Relaxed surfaces of Co3Sn4 (C2/m)

Miller indices refer to the conventional cell with roughly a = 12.3 Å, b = 4.0 Å, c = 5.2 Å, beta = 105.6°. A slab's termination, or an adsorbate's site, needn't be the most stable one. Unless it was free, the lattice is the bulk crystal's, which may come from another functional.

A (510) slab (36 Co and 48 Sn atoms), relaxed in r2SCAN:
84
Lattice="10.5452 0 0 3.6358 11.6249 0 0 0 25.2375" pbc="T T F"
Sn 3.833 0.958 6.987
Sn 9.106 0.958 6.987
Sn 5.12 10.446 7.081
Sn 10.392 10.446 7.081
Sn 6.535 5.334 7.643
Sn 11.808 5.334 7.643
Co 5.044 3.147 7.653
Co 10.317 3.147 7.653
Co 6.321 7.943 7.664
Co 11.593 7.943 7.664
Sn 3.663 7.839 7.788
Sn 8.936 7.839 7.788
Co 7.699 10.14 7.866
Co 12.972 10.14 7.866
Sn 1.593 2.334 9.196
Sn 6.866 2.334 9.196
Sn 3.761 4.783 9.196
Sn 9.034 4.783 9.196
Co 6.529 11.589 9.368
Co 11.801 11.589 9.368
Co 5.29 6.838 9.465
Co 10.563 6.838 9.465
Co 4.164 1.996 9.593
Co 9.437 1.996 9.593
Sn 3.876 11.237 9.811
Sn 9.148 11.237 9.811
Sn 6.676 8.978 10.042
Sn 11.948 8.978 10.042
Sn 6.718 5.772 11.237
Sn 11.991 5.772 11.237
Sn 3.919 8.154 11.261
Sn 9.192 8.154 11.261
Co 2.825 3.434 11.363
Co 8.098 3.434 11.363
Co 5.279 10.295 11.667
Co 10.552 10.295 11.667
Sn 5.433 3.068 11.808
Sn 10.706 3.068 11.808
Co 4.063 5.505 11.815
Co 9.335 5.505 11.815
Sn 3.059 0.793 11.896
Sn 8.331 0.793 11.896
Sn 3.851 11.544 13.341
Sn 9.123 11.544 13.341
Co 2.847 6.832 13.422
Co 8.119 6.832 13.422
Sn 6.749 9.27 13.429
Sn 12.022 9.27 13.429
Co 1.63 2.042 13.57
Co 6.903 2.042 13.57
Co 4.084 8.903 13.874
Co 9.357 8.903 13.874
Sn 2.99 4.183 13.977
Sn 8.263 4.183 13.977
Sn 5.464 6.565 14.001
Sn 10.737 6.565 14.001
Sn 5.506 3.359 15.196
Sn 10.779 3.359 15.196
Sn 3.034 1.1 15.427
Sn 8.306 1.1 15.427
Co 8.018 10.341 15.644
Co 13.29 10.341 15.644
Co 6.892 5.499 15.773
Co 12.165 5.499 15.773
Co 0.381 0.748 15.869
Co 5.653 0.748 15.869
Sn 3.148 7.554 16.042
Sn 8.421 7.554 16.042
Sn 5.316 10.004 16.041
Sn 10.589 10.004 16.041
Co 4.483 2.197 17.372
Co 9.755 2.197 17.372
Sn 3.246 4.498 17.45
Sn 8.519 4.498 17.45
Co 5.861 4.394 17.574
Co 11.134 4.394 17.574
Sn 5.647 7.003 17.594
Sn 10.92 7.003 17.594
Co 7.138 9.19 17.584
Co 12.411 9.19 17.584
Sn 1.79 1.891 18.156
Sn 7.062 1.891 18.156
Sn 8.349 11.379 18.25
Sn 13.621 11.379 18.25
